Relaxed structures from a DFT study of EtCOOH adsorbed on bare CoSi2(111), ending in a Si-Co-Si trilayer

They can include metastable forms and reference structures, such as a clean host or a free molecule. Learned potentials proposed many of the starting structures, and made any amorphous part.

A slab (C3Co27H6O2Si54), relaxed in r2SCAN+rVV10 with the first 27 atoms held:
92
Lattice="11.2586 0 0 -5.6293 9.7502 0 0 0 29" pbc="T T F"
Si 0 0 5
Si 3.753 0 5
Si 7.506 0 5
Si -1.876 3.25 5
Si 1.876 3.25 5
Si 5.629 3.25 5
Si -3.753 6.5 5
Si 0 6.5 5
Si 3.753 6.5 5
Co 0 2.167 5.766
Co 3.753 2.167 5.766
Co 7.506 2.167 5.766
Co -1.876 5.417 5.766
Co 1.876 5.417 5.766
Co 5.629 5.417 5.766
Co -3.753 8.667 5.766
Co 0 8.667 5.766
Co 3.753 8.667 5.766
Si 1.876 1.083 6.532
Si 5.629 1.083 6.532
Si 9.382 1.083 6.532
Si 0 4.333 6.532
Si 3.753 4.333 6.532
Si 7.506 4.333 6.532
Si -1.876 7.583 6.532
Si 1.876 7.583 6.532
Si 5.629 7.583 6.532
Si 0.004 2.175 8.033
Si 3.747 2.175 8.042
Si 7.521 2.175 8.043
Si -1.871 5.401 8.039
Si 1.88 5.402 8.039
Si 5.635 5.411 8.039
Si -3.758 8.663 8.043
Si 0.004 8.653 8.048
Si 3.767 8.663 8.043
Co 1.868 1.089 8.835
Co 5.634 1.085 8.842
Co 9.4 1.089 8.836
Co 0.005 4.326 8.838
Co -1.877 7.57 8.846
Co 1.887 7.571 8.847
Co 3.758 4.332 8.851
Co 7.512 4.331 8.852
Co 5.635 7.574 8.854
Si -1.879 9.748 9.548
Si 1.888 9.749 9.549
Si -1.868 3.252 9.646
Si 1.879 3.252 9.644
Si 5.635 3.256 9.637
Si 0.005 6.492 9.621
Si 3.765 6.49 9.649
Si -5.624 9.743 9.633
Si 7.505 6.49 9.65
Si 1.862 1.093 11.124
Si 9.419 1.094 11.127
Si 0.01 4.321 11.128
Si 3.763 4.325 11.144
Si 7.517 4.325 11.144
Si -1.878 7.55 11.149
Si 1.899 7.551 11.149
Si 5.64 7.569 11.147
Si 5.641 1.087 11.154
Co -1.882 9.742 11.809
Co 1.901 9.743 11.81
Co -1.86 3.247 11.949
Co 1.878 3.246 11.946
Co 5.639 3.238 11.941
Co 0.009 6.491 11.926
Co -5.619 9.748 11.932
Co 3.763 6.484 11.957
Co 7.514 6.484 11.96
Si 3.748 2.153 12.547
Si 7.525 2.154 12.548
Si -3.745 8.666 12.547
Si 0.008 8.67 12.508
Si 3.759 8.666 12.546
Si 0.007 2.162 12.611
Si -1.858 5.41 12.591
Si 1.872 5.409 12.587
Si 5.635 5.405 12.608
H 0.021 6.641 14.226
O 0.019 9.006 14.285
O 0.033 6.952 15.204
C 0.035 8.236 15.284
H 6.579 0.982 16.146
H 4.82 0.999 16.169
C 5.702 0.593 16.664
C 0.059 8.825 16.651
H -0.807 8.414 17.18
H 0.932 8.398 17.156
H 5.72 0.955 17.691

A slab (C3Co27H6O2Si54), relaxed in r2SCAN+rVV10 with the first 27 atoms held:
92
Lattice="11.2586 0 0 -5.6293 9.7502 0 0 0 29" pbc="T T F"
Si 0 0 5
Si 3.753 0 5
Si 7.506 0 5
Si -1.876 3.25 5
Si 1.876 3.25 5
Si 5.629 3.25 5
Si -3.753 6.5 5
Si 0 6.5 5
Si 3.753 6.5 5
Co 0 2.167 5.766
Co 3.753 2.167 5.766
Co 7.506 2.167 5.766
Co -1.876 5.417 5.766
Co 1.876 5.417 5.766
Co 5.629 5.417 5.766
Co -3.753 8.667 5.766
Co 0 8.667 5.766
Co 3.753 8.667 5.766
Si 1.876 1.083 6.532
Si 5.629 1.083 6.532
Si 9.382 1.083 6.532
Si 0 4.333 6.532
Si 3.753 4.333 6.532
Si 7.506 4.333 6.532
Si -1.876 7.583 6.532
Si 1.876 7.583 6.532
Si 5.629 7.583 6.532
Si 0.01 2.156 8.043
Si 3.76 2.164 8.039
Si 7.506 2.15 8.043
Si -1.863 5.419 8.048
Si 1.891 5.421 8.039
Si 5.619 5.418 8.042
Si -3.753 8.673 8.042
Si 0.016 8.67 8.039
Si 3.747 8.66 8.033
Co 9.385 1.065 8.836
Co 0.016 4.331 8.847
Co 7.506 4.329 8.842
Co -1.865 7.59 8.846
Co 1.885 7.583 8.838
Co 5.618 7.589 8.835
Co 1.887 1.083 8.854
Co 5.634 1.079 8.852
Co 3.757 4.329 8.851
Si -3.754 6.504 9.545
Si 0.008 0 9.633
Si -1.87 3.241 9.552
Si 1.891 3.244 9.649
Si 5.627 3.242 9.637
Si 0.009 6.5 9.621
Si 3.752 6.497 9.644
Si 1.879 9.742 9.646
Si 3.761 0.006 9.65
Si 9.391 1.048 11.127
Si 1.894 1.082 11.147
Si 5.642 1.078 11.144
Si 0.04 4.33 11.149
Si 3.765 4.329 11.144
Si -1.848 7.601 11.149
Si 1.891 7.582 11.128
Si 5.611 7.593 11.124
Si 7.508 4.322 11.154
Co -1.858 3.234 11.814
Co -3.75 6.51 11.804
Co 5.644 3.248 11.941
Co 0.012 6.497 11.926
Co 3.756 6.501 11.946
Co -5.624 9.744 11.932
Co 1.887 9.738 11.948
Co 3.77 0.001 11.959
Co 1.895 3.249 11.958
Si 0.004 2.163 12.548
Si 7.526 2.158 12.55
Si -1.876 5.41 12.506
Si 5.637 5.428 12.544
Si -3.75 8.661 12.545
Si 3.766 2.167 12.607
Si 1.88 5.424 12.588
Si 0.015 8.655 12.59
Si 3.76 8.664 12.611
H -0.104 6.394 14.227
O -2.181 5.264 14.284
O -0.383 6.256 15.204
C -1.514 5.647 15.283
H 7.791 3.837 16.13
H 7.104 5.456 16.174
C -2.044 5.385 16.649
C 7.817 4.789 16.659
H -1.315 4.728 17.137
H -1.989 6.332 17.195
H 7.492 4.624 17.685

A slab (C3Co27H6O2Si54), relaxed in r2SCAN+rVV10 with the first 27 atoms held:
92
Lattice="11.2586 0 0 -5.6293 9.7502 0 0 0 29" pbc="T T F"
Si 0 0 5
Si 3.753 0 5
Si 7.506 0 5
Si -1.876 3.25 5
Si 1.876 3.25 5
Si 5.629 3.25 5
Si -3.753 6.5 5
Si 0 6.5 5
Si 3.753 6.5 5
Co 0 2.167 5.766
Co 3.753 2.167 5.766
Co 7.506 2.167 5.766
Co -1.876 5.417 5.766
Co 1.876 5.417 5.766
Co 5.629 5.417 5.766
Co -3.753 8.667 5.766
Co 0 8.667 5.766
Co 3.753 8.667 5.766
Si 1.876 1.083 6.532
Si 5.629 1.083 6.532
Si 9.382 1.083 6.532
Si 0 4.333 6.532
Si 3.753 4.333 6.532
Si 7.506 4.333 6.532
Si -1.876 7.583 6.532
Si 1.876 7.583 6.532
Si 5.629 7.583 6.532
Si 0.014 2.163 8.043
Si 3.747 2.162 8.043
Si 7.509 2.153 8.048
Si -1.862 5.425 8.043
Si 1.88 5.424 8.033
Si 5.622 5.424 8.042
Si -3.748 8.661 8.039
Si 0.005 8.651 8.039
Si 3.756 8.652 8.039
Co 5.628 1.07 8.846
Co 9.392 1.071 8.846
Co 0.018 4.339 8.837
Co 3.744 4.339 8.835
Co 7.509 4.335 8.842
Co 1.881 7.576 8.838
Co 1.881 1.074 8.854
Co -1.871 7.581 8.852
Co 5.634 7.582 8.851
Si -1.866 3.248 9.545
Si 1.882 3.242 9.634
Si 5.626 3.248 9.551
Si -3.748 6.506 9.636
Si 0.008 6.502 9.646
Si 3.755 6.501 9.643
Si -5.618 9.74 9.649
Si 1.881 9.742 9.62
Si -1.879 9.74 9.65
Si 5.625 1.05 11.149
Si 1.885 1.069 11.147
Si 9.4 1.052 11.149
Si 0.037 4.345 11.127
Si 3.737 4.341 11.124
Si -1.866 7.575 11.144
Si 1.885 7.57 11.127
Si 5.638 7.575 11.143
Si 7.514 4.337 11.154
Co -1.854 3.244 11.804
Co 5.623 3.241 11.814
Co 1.885 3.248 11.934
Co -3.746 6.489 11.939
Co 0.016 6.497 11.949
Co 3.753 6.495 11.945
Co 1.883 9.74 11.925
Co -1.871 9.733 11.959
Co 5.636 9.735 11.958
Si 0.005 2.166 12.544
Si 3.76 2.165 12.549
Si 7.507 2.169 12.511
Si -1.859 5.405 12.544
Si 5.623 5.402 12.548
Si 1.882 5.412 12.612
Si -3.75 8.656 12.607
Si 0.016 8.661 12.592
Si 3.748 8.656 12.582
H 7.492 0.126 14.208
O 7.586 2.489 14.287
O 7.603 0.426 15.186
C 7.699 1.704 15.271
H -1.632 3.529 15.79
H -1.085 1.956 16.386
C 8.03 2.289 16.595
C 9.486 2.781 16.571
H 7.356 3.13 16.767
H 7.876 1.535 17.365
H -1.525 3.229 17.532

A slab (C3Co27H6O2Si54), relaxed in r2SCAN+rVV10 with the first 27 atoms held:
92
Lattice="11.2586 0 0 -5.6293 9.7502 0 0 0 29" pbc="T T F"
Si 0 0 5
Si 3.753 0 5
Si 7.506 0 5
Si -1.876 3.25 5
Si 1.876 3.25 5
Si 5.629 3.25 5
Si -3.753 6.5 5
Si 0 6.5 5
Si 3.753 6.5 5
Co 0 2.167 5.766
Co 3.753 2.167 5.766
Co 7.506 2.167 5.766
Co -1.876 5.417 5.766
Co 1.876 5.417 5.766
Co 5.629 5.417 5.766
Co -3.753 8.667 5.766
Co 0 8.667 5.766
Co 3.753 8.667 5.766
Si 1.876 1.083 6.532
Si 5.629 1.083 6.532
Si 9.382 1.083 6.532
Si 0 4.333 6.532
Si 3.753 4.333 6.532
Si 7.506 4.333 6.532
Si -1.876 7.583 6.532
Si 1.876 7.583 6.532
Si 5.629 7.583 6.532
Si 0.015 2.175 8.043
Si 3.756 2.175 8.032
Si 7.499 2.175 8.042
Si -1.872 5.412 8.039
Si 1.881 5.401 8.039
Si 5.632 5.402 8.039
Si -3.739 8.663 8.043
Si -0.006 8.663 8.042
Si 3.757 8.653 8.048
Co 1.894 1.089 8.836
Co 5.62 1.09 8.835
Co 9.387 1.085 8.842
Co 3.757 4.326 8.838
Co 1.876 7.57 8.846
Co 5.639 7.571 8.847
Co 0.005 4.332 8.852
Co 7.51 4.332 8.852
Co -1.871 7.574 8.854
Si 1.873 9.748 9.543
Si -1.871 3.256 9.636
Si 1.885 3.252 9.645
Si 5.631 3.252 9.644
Si -3.741 6.49 9.649
Si 3.757 6.492 9.62
Si -5.618 9.749 9.553
Si -1.872 9.743 9.634
Si -0.001 6.49 9.65
Si 1.911 1.093 11.126
Si 5.612 1.095 11.125
Si 0.01 4.326 11.143
Si 3.762 4.321 11.128
Si 7.515 4.326 11.144
Si -1.867 7.57 11.147
Si 1.877 7.552 11.149
Si 5.652 7.551 11.149
Si 9.394 1.088 11.155
Co -5.606 9.742 11.816
Co 1.87 9.745 11.802
Co -1.867 3.239 11.939
Co 1.892 3.246 11.947
Co 5.629 3.248 11.946
Co 3.762 6.491 11.925
Co -1.868 9.748 11.934
Co -3.743 6.484 11.958
Co 0.009 6.486 11.959
Si 0.018 2.153 12.549
Si 7.5 2.155 12.543
Si -3.748 8.665 12.548
Si 0.006 8.667 12.544
Si 3.764 8.671 12.511
Si 3.758 2.162 12.612
Si -1.869 5.406 12.607
Si 1.892 5.407 12.584
Si 5.624 5.412 12.591
H 3.779 6.631 14.21
O 3.687 8.994 14.286
O 3.671 6.932 15.188
C 3.579 8.211 15.272
H 7.327 0.333 15.806
H 1.113 8.524 16.4
C 3.265 8.8 16.599
C 1.823 9.33 16.584
H 3.961 9.623 16.77
H 3.405 8.04 17.366
H 7.22 0.031 17.547

A slab (C3Co27H6O2Si54), relaxed in r2SCAN+rVV10 with the first 27 atoms held:
92
Lattice="11.2586 0 0 -5.6293 9.7502 0 0 0 29" pbc="T T F"
Si 0 0 5
Si 3.753 0 5
Si 7.506 0 5
Si -1.876 3.25 5
Si 1.876 3.25 5
Si 5.629 3.25 5
Si -3.753 6.5 5
Si 0 6.5 5
Si 3.753 6.5 5
Co 0 2.167 5.766
Co 3.753 2.167 5.766
Co 7.506 2.167 5.766
Co -1.876 5.417 5.766
Co 1.876 5.417 5.766
Co 5.629 5.417 5.766
Co -3.753 8.667 5.766
Co 0 8.667 5.766
Co 3.753 8.667 5.766
Si 1.876 1.083 6.532
Si 5.629 1.083 6.532
Si 9.382 1.083 6.532
Si 0 4.333 6.532
Si 3.753 4.333 6.532
Si 7.506 4.333 6.532
Si -1.876 7.583 6.532
Si 1.876 7.583 6.532
Si 5.629 7.583 6.532
Si 7.515 2.147 8.037
Si -0.008 2.152 8.049
Si 3.753 2.158 8.05
Si -1.882 5.408 8.037
Si 1.88 5.424 8.035
Si 5.623 5.438 8.04
Si -3.752 8.659 8.048
Si 0.015 8.662 8.037
Si 3.743 8.659 8.033
Co 5.644 1.076 8.835
Co -0.002 4.331 8.838
Co 3.759 4.339 8.836
Co 7.496 4.322 8.818
Co -1.867 7.572 8.839
Co 1.876 7.575 8.845
Co 1.865 1.066 8.891
Co 9.386 1.063 8.858
Co 5.627 7.611 8.856
Si 1.876 3.259 9.537
Si 5.63 3.24 9.609
Si 9.381 3.242 9.552
Si 0.013 6.49 9.63
Si 3.757 6.505 9.631
Si 7.502 6.495 9.555
Si -1.86 9.736 9.559
Si 1.881 9.735 9.643
Si 11.245 0.005 9.703
Si 5.651 1.068 11.12
Si -0.003 4.319 11.136
Si 3.789 4.342 11.119
Si 7.486 4.318 11.099
Si -1.833 7.546 11.131
Si 1.869 7.563 11.121
Si 5.624 7.608 11.149
Si 1.831 1.048 11.215
Si 9.375 1.056 11.164
Co 1.9 3.246 11.788
Co 9.36 3.237 11.814
Co 7.501 6.488 11.822
Co -1.874 9.729 11.832
Co 5.641 3.239 11.912
Co 0.008 6.469 11.948
Co 3.775 6.494 11.932
Co 1.872 9.733 11.953
Co 11.211 0.002 12.152
Si 3.779 2.154 12.468
Si -1.909 5.406 12.509
Si 1.909 5.423 12.531
Si 5.644 5.401 12.541
Si -3.685 8.603 12.519
Si -0.008 2.217 12.611
Si 7.493 2.161 12.555
Si 3.676 8.604 12.566
Si -0.005 8.655 12.568
C -5.313 9.452 13.961
O 0.147 2.568 14.231
O -4.163 8.853 14.188
H 0.119 3.512 14.425
H 9.995 0.646 15.023
C 5.149 9.664 15.212
H 4.642 8.698 15.367
H 0.879 1.197 16.29
C 0.346 0.26 16.446
H -4.56 9.229 16.67
H 10.944 0.377 17.306

A slab (C3Co27H6O2Si54), relaxed in r2SCAN+rVV10 with the first 27 atoms held:
92
Lattice="11.2586 0 0 -5.6293 9.7502 0 0 0 29" pbc="T T F"
Si 0 0 5
Si 3.753 0 5
Si 7.506 0 5
Si -1.876 3.25 5
Si 1.876 3.25 5
Si 5.629 3.25 5
Si -3.753 6.5 5
Si 0 6.5 5
Si 3.753 6.5 5
Co 0 2.167 5.766
Co 3.753 2.167 5.766
Co 7.506 2.167 5.766
Co -1.876 5.417 5.766
Co 1.876 5.417 5.766
Co 5.629 5.417 5.766
Co -3.753 8.667 5.766
Co 0 8.667 5.766
Co 3.753 8.667 5.766
Si 1.876 1.083 6.532
Si 5.629 1.083 6.532
Si 9.382 1.083 6.532
Si 0 4.333 6.532
Si 3.753 4.333 6.532
Si 7.506 4.333 6.532
Si -1.876 7.583 6.532
Si 1.876 7.583 6.532
Si 5.629 7.583 6.532
Si 0.009 2.181 8.049
Si 3.76 2.168 8.048
Si 7.51 2.175 8.037
Si -1.855 5.419 8.037
Si 1.877 5.429 8.033
Si 5.608 5.411 8.04
Si -3.744 8.671 8.05
Si 0.011 8.657 8.036
Si 3.748 8.66 8.035
Co 5.644 1.081 8.84
Co 9.384 1.086 8.838
Co 7.511 4.347 8.817
Co -1.862 7.575 8.836
Co 1.882 7.589 8.845
Co 5.629 7.575 8.835
Co 1.886 1.101 8.891
Co 0.019 4.34 8.858
Co 3.728 4.32 8.855
Si 5.622 9.746 9.537
Si -1.871 3.255 9.553
Si 5.632 3.256 9.556
Si -3.743 6.505 9.609
Si 0.015 6.505 9.644
Si 3.75 6.493 9.626
Si -1.857 9.743 9.565
Si 1.891 9.744 9.63
Si 1.864 3.258 9.701
Si 5.682 1.065 11.133
Si 9.393 1.093 11.135
Si 3.728 4.323 11.147
Si 7.509 4.358 11.099
Si 5.642 7.548 11.119
Si -1.85 7.575 11.122
Si 1.89 7.6 11.121
Si 1.885 1.139 11.214
Si 0.018 4.354 11.162
Co 3.772 0.012 11.842
Co -1.877 3.277 11.815
Co 5.637 3.261 11.823
Co -5.614 9.731 11.788
Co 7.537 0.009 11.949
Co -3.736 6.496 11.912
Co 3.769 6.482 11.924
Co 0.014 6.513 11.955
Co 1.846 3.287 12.148
Si 3.842 2.145 12.528
Si 7.498 2.2 12.509
Si 5.651 5.414 12.539
Si 3.762 8.632 12.528
Si -3.727 8.65 12.47
Si -0.051 2.149 12.613
Si -1.877 5.43 12.556
Si 1.894 5.511 12.564
Si 0.009 8.677 12.572
C 2.277 3.137 13.959
O -0.279 1.812 14.227
O 3.384 2.457 14.19
H 10.134 1.386 14.415
H 0.722 4.152 15.004
C 1.674 3.668 15.222
H 2.853 5.5 15.335
H 1.466 2.801 15.858
C 2.633 4.622 15.945
H 3.574 4.125 16.179
H 2.174 4.96 16.874

A slab (C3Co27H6O2Si54), relaxed in rev-vdW-DF2 with the first 27 atoms held:
92
Lattice="11.3464 0 0 -5.6732 9.8263 0 0 0 29.2262" pbc="T T F"
Si 0 0 5.039
Si 3.782 0 5.039
Si 7.564 0 5.039
Si -1.891 3.275 5.039
Si 1.891 3.275 5.039
Si 5.673 3.275 5.039
Si -3.782 6.551 5.039
Si 0 6.551 5.039
Si 3.782 6.551 5.039
Co 0 2.184 5.811
Co 3.782 2.184 5.811
Co 7.565 2.184 5.811
Co -1.891 5.459 5.811
Co 1.891 5.459 5.811
Co 5.673 5.459 5.811
Co -3.782 8.735 5.811
Co 0 8.735 5.811
Co 3.782 8.735 5.811
Si 1.891 1.091 6.583
Si 5.673 1.091 6.583
Si 9.455 1.091 6.583
Si 0 4.367 6.583
Si 3.782 4.367 6.583
Si 7.564 4.367 6.583
Si -1.891 7.642 6.583
Si 1.891 7.642 6.583
Si 5.673 7.642 6.583
Si 0.003 2.194 8.092
Si 3.773 2.192 8.104
Si 7.58 2.192 8.104
Si -1.887 5.442 8.101
Si 1.893 5.442 8.101
Si 5.677 5.454 8.102
Si -3.789 8.732 8.105
Si 0.003 8.72 8.114
Si 3.796 8.733 8.105
Co 1.878 1.1 8.906
Co 5.677 1.095 8.911
Co 9.476 1.1 8.907
Co 0.004 4.36 8.912
Co 3.786 4.365 8.924
Co 7.569 4.365 8.925
Co -1.894 7.627 8.916
Co 1.902 7.628 8.917
Co 5.678 7.635 8.927
Si -1.896 9.825 9.628
Si 1.903 9.825 9.632
Si -1.883 3.278 9.734
Si 1.892 3.278 9.732
Si 5.678 3.283 9.725
Si 0.004 6.543 9.707
Si 3.795 6.54 9.735
Si 7.56 6.54 9.736
Si -5.669 9.82 9.723
Si 1.873 1.103 11.216
Si 5.682 1.101 11.241
Si 9.49 1.104 11.219
Si 0.008 4.359 11.223
Si 3.792 4.359 11.237
Si 7.573 4.358 11.237
Si -1.899 7.609 11.237
Si 1.916 7.61 11.237
Si 5.682 7.63 11.241
Co -1.899 9.819 11.905
Co 1.913 9.819 11.909
Co 5.681 3.266 12.046
Co 0.007 6.549 12.031
Co -5.666 9.825 12.041
Co -1.876 3.275 12.054
Co 1.89 3.274 12.051
Co 3.792 6.535 12.06
Co 7.568 6.535 12.062
Si 0.005 8.746 12.618
Si 0.005 2.179 12.745
Si 3.776 2.17 12.684
Si 7.58 2.17 12.687
Si 5.677 5.448 12.747
Si -1.878 5.455 12.723
Si 1.886 5.455 12.721
Si -3.775 8.735 12.683
Si 3.784 8.735 12.683
H 0.013 6.714 14.334
O -0.004 9.096 14.425
O 0.006 7.018 15.327
C -0.006 8.312 15.421
H 4.716 0.969 16.328
H 6.487 1.016 16.331
C 5.612 0.584 16.834
C -0.021 8.887 16.801
H -0.886 8.438 17.32
H 0.867 8.486 17.319
H 5.601 0.935 17.874

A slab (C3Co27H6O2Si54), relaxed in vdW-DF2 with the first 27 atoms held:
92
Lattice="11.6053 0 0 -5.8027 10.0505 0 0 0 29.8932" pbc="T T F"
Si 0 0 5.154
Si 3.869 0 5.154
Si 7.737 0 5.154
Si -1.934 3.35 5.154
Si 1.934 3.35 5.154
Si 5.802 3.35 5.154
Si -3.869 6.7 5.154
Si 0 6.7 5.154
Si 3.869 6.7 5.154
Co 0 2.234 5.944
Co 3.869 2.234 5.944
Co 7.737 2.234 5.944
Co -1.934 5.584 5.944
Co 1.934 5.584 5.944
Co 5.802 5.584 5.944
Co -3.869 8.934 5.944
Co 0 8.934 5.944
Co 3.869 8.934 5.944
Si 1.934 1.116 6.733
Si 5.802 1.116 6.733
Si 9.671 1.116 6.733
Si 0 4.466 6.733
Si 3.869 4.466 6.733
Si 7.737 4.466 6.733
Si -1.934 7.817 6.733
Si 1.934 7.817 6.733
Si 5.802 7.817 6.733
Si 0.005 2.248 8.267
Si 3.856 2.239 8.286
Si 7.759 2.239 8.286
Si -1.927 5.561 8.279
Si 1.937 5.561 8.279
Si 5.808 5.577 8.283
Si -3.875 8.934 8.286
Si 0.005 8.917 8.3
Si 3.885 8.935 8.287
Co 1.916 1.127 9.113
Co 5.808 1.12 9.117
Co 9.7 1.127 9.115
Co 0.005 4.459 9.121
Co 3.873 4.462 9.133
Co 7.745 4.462 9.134
Co -1.938 7.796 9.121
Co 1.948 7.797 9.121
Co 5.808 7.81 9.137
Si 7.752 -0.001 9.845
Si -1.94 10.049 9.841
Si 0.006 6.693 9.939
Si -1.922 3.351 9.976
Si 1.934 3.351 9.974
Si 5.809 3.358 9.959
Si 3.885 6.686 9.973
Si 7.731 6.686 9.974
Si -5.796 10.044 9.967
Si 1.919 1.128 11.485
Si 5.816 1.132 11.516
Si 9.712 1.129 11.489
Si 0.012 4.462 11.49
Si 3.883 4.452 11.505
Si 7.749 4.452 11.505
Si -1.952 7.771 11.501
Si 1.975 7.774 11.501
Si 5.814 7.803 11.512
Co -1.938 10.036 12.164
Co 1.96 10.038 12.168
Co 1.935 3.349 12.337
Co 5.814 3.339 12.327
Co -1.913 3.351 12.34
Co 0.01 6.704 12.309
Co 3.885 6.677 12.344
Co 7.74 6.675 12.346
Co -5.791 10.047 12.331
Si 0.007 8.947 12.89
Si 3.865 2.217 13.003
Si 7.754 2.218 13.006
Si -1.917 5.587 13.049
Si 1.929 5.585 13.045
Si -3.858 8.927 13.003
Si 3.871 8.928 13.003
Si 0.006 2.226 13.067
Si 5.807 5.571 13.073
H 0.034 6.937 14.837
O 0.019 9.34 14.788
O 0.052 7.286 15.784
C 0.053 8.607 15.814
H 6.528 1.185 16.607
H 4.784 0.99 16.775
C 5.749 0.7 17.195
C 0.115 9.222 17.191
H 1.081 8.928 17.618
H -0.644 8.725 17.803
H 5.805 1.072 18.219

A slab (C3Co27H6O2Si54), relaxed in rev-vdW-DF2 with the first 27 atoms held:
92
Lattice="11.3464 0 0 -5.6732 9.8263 0 0 0 29.2262" pbc="T T F"
Si 0 0 5.039
Si 3.782 0 5.039
Si 7.564 0 5.039
Si -1.891 3.275 5.039
Si 1.891 3.275 5.039
Si 5.673 3.275 5.039
Si -3.782 6.551 5.039
Si 0 6.551 5.039
Si 3.782 6.551 5.039
Co 0 2.184 5.811
Co 3.782 2.184 5.811
Co 7.565 2.184 5.811
Co -1.891 5.459 5.811
Co 1.891 5.459 5.811
Co 5.673 5.459 5.811
Co -3.782 8.735 5.811
Co 0 8.735 5.811
Co 3.782 8.735 5.811
Si 1.891 1.091 6.583
Si 5.673 1.091 6.583
Si 9.455 1.091 6.583
Si 0 4.367 6.583
Si 3.782 4.367 6.583
Si 7.564 4.367 6.583
Si -1.891 7.642 6.583
Si 1.891 7.642 6.583
Si 5.673 7.642 6.583
Si 0.01 2.201 8.113
Si 3.791 2.184 8.11
Si 7.569 2.196 8.1
Si 5.648 5.448 8.103
Si -1.869 5.46 8.098
Si 1.893 5.471 8.094
Si -3.773 8.737 8.113
Si 0.011 8.723 8.099
Si 3.778 8.726 8.098
Co 5.691 1.088 8.909
Co 9.456 1.096 8.907
Co 0.021 4.377 8.927
Co 3.752 4.35 8.932
Co 7.569 4.385 8.887
Co -1.878 7.631 8.909
Co 1.899 7.646 8.918
Co 5.674 7.628 8.906
Co 1.903 1.112 8.962
Si -1.884 3.283 9.639
Si 5.678 3.281 9.639
Si -1.87 9.818 9.647
Si 5.666 9.82 9.607
Si 3.78 6.541 9.713
Si -3.771 6.554 9.702
Si 0.015 6.556 9.73
Si 1.908 9.819 9.713
Si 1.875 3.282 9.795
Si 5.733 1.07 11.216
Si 9.465 1.1 11.226
Si 0.015 4.39 11.248
Si 3.747 4.351 11.247
Si 7.568 4.388 11.191
Si -1.866 7.634 11.216
Si 5.686 7.6 11.21
Si 1.906 7.658 11.215
Si 1.897 1.15 11.306
Co 3.802 0.015 11.939
Co -1.887 3.3 11.917
Co 5.677 3.283 11.922
Co -5.657 9.803 11.871
Co 7.597 0.005 12.05
Co -3.764 6.545 12.024
Co 3.799 6.528 12.029
Co 0.013 6.564 12.059
Co 1.841 3.308 12.271
Si 3.872 2.158 12.641
Si 7.555 2.216 12.647
Si -3.76 8.72 12.604
Si -0.064 2.147 12.75
Si -1.893 5.467 12.694
Si 5.698 5.453 12.676
Si 1.907 5.556 12.699
Si 0.006 8.748 12.706
Si 3.796 8.699 12.661
C 2.287 3.167 14.09
O 3.402 2.486 14.318
O -0.293 1.82 14.381
H 10.223 1.343 14.566
H 0.726 4.189 15.14
C 1.685 3.7 15.359
H 2.861 5.547 15.48
H 1.472 2.826 15.999
C 2.644 4.656 16.089
H 3.596 4.16 16.319
H 2.184 4.99 17.029

A slab (C3Co27H6O2Si54), relaxed in vdW-DF2 with the first 27 atoms held:
92
Lattice="11.6053 0 0 -5.8027 10.0505 0 0 0 29.8932" pbc="T T F"
Si 0 0 5.154
Si 3.869 0 5.154
Si 7.737 0 5.154
Si -1.934 3.35 5.154
Si 1.934 3.35 5.154
Si 5.802 3.35 5.154
Si -3.869 6.7 5.154
Si 0 6.7 5.154
Si 3.869 6.7 5.154
Co 0 2.234 5.944
Co 3.869 2.234 5.944
Co 7.737 2.234 5.944
Co -1.934 5.584 5.944
Co 1.934 5.584 5.944
Co 5.802 5.584 5.944
Co -3.869 8.934 5.944
Co 0 8.934 5.944
Co 3.869 8.934 5.944
Si 1.934 1.116 6.733
Si 5.802 1.116 6.733
Si 9.671 1.116 6.733
Si 0 4.466 6.733
Si 3.869 4.466 6.733
Si 7.737 4.466 6.733
Si -1.934 7.817 6.733
Si 1.934 7.817 6.733
Si 5.802 7.817 6.733
Si 3.887 2.23 8.291
Si 0.008 2.255 8.297
Si 7.743 2.262 8.281
Si -1.906 5.58 8.276
Si 1.939 5.6 8.266
Si 5.765 5.561 8.286
Si -3.858 8.941 8.298
Si 0.012 8.918 8.281
Si 3.868 8.926 8.28
Co 5.83 1.115 9.11
Co 9.665 1.131 9.109
Co 0.031 4.48 9.128
Co 7.743 4.497 9.092
Co -1.923 7.8 9.115
Co 1.947 7.82 9.126
Co 5.806 7.793 9.109
Co 1.948 1.143 9.192
Co 3.823 4.439 9.156
Si -1.899 10.038 9.846
Si 5.782 10.042 9.795
Si -1.927 3.365 9.866
Si 5.815 3.358 9.855
Si -3.855 6.704 9.947
Si 3.871 6.689 9.947
Si 1.955 10.043 9.935
Si 0.015 6.708 9.963
Si 1.905 3.358 10.076
Si 5.89 1.087 11.476
Si 9.681 1.126 11.5
Si 3.81 4.447 11.534
Si 0.022 4.506 11.502
Si 7.75 4.486 11.461
Si -1.907 7.814 11.485
Si 1.96 7.834 11.479
Si 5.819 7.763 11.477
Si 1.936 1.205 11.614
Co -5.776 10.021 12.099
Co 3.889 0.03 12.184
Co -1.909 3.382 12.194
Co 5.805 3.358 12.183
Co 7.779 0.002 12.315
Co -3.844 6.693 12.32
Co 0.016 6.721 12.338
Co 3.892 6.671 12.313
Co 1.847 3.396 12.635
Si 3.971 2.207 12.921
Si -3.84 8.917 12.908
Si 7.73 2.269 12.962
Si -1.936 5.599 13.017
Si 5.837 5.581 12.994
Si 1.951 5.711 13.031
Si 3.888 8.897 12.967
Si 0.002 8.958 13.009
Si -0.087 2.158 13.082
C 2.361 3.191 14.468
O 3.496 2.513 14.626
O -0.296 1.821 14.73
H 10.533 1.282 14.953
H 0.833 4.167 15.609
C 1.788 3.671 15.783
H 2.969 5.514 15.976
H 1.588 2.779 16.387
C 2.765 4.606 16.547
H 3.711 4.102 16.743
H 2.317 4.896 17.498
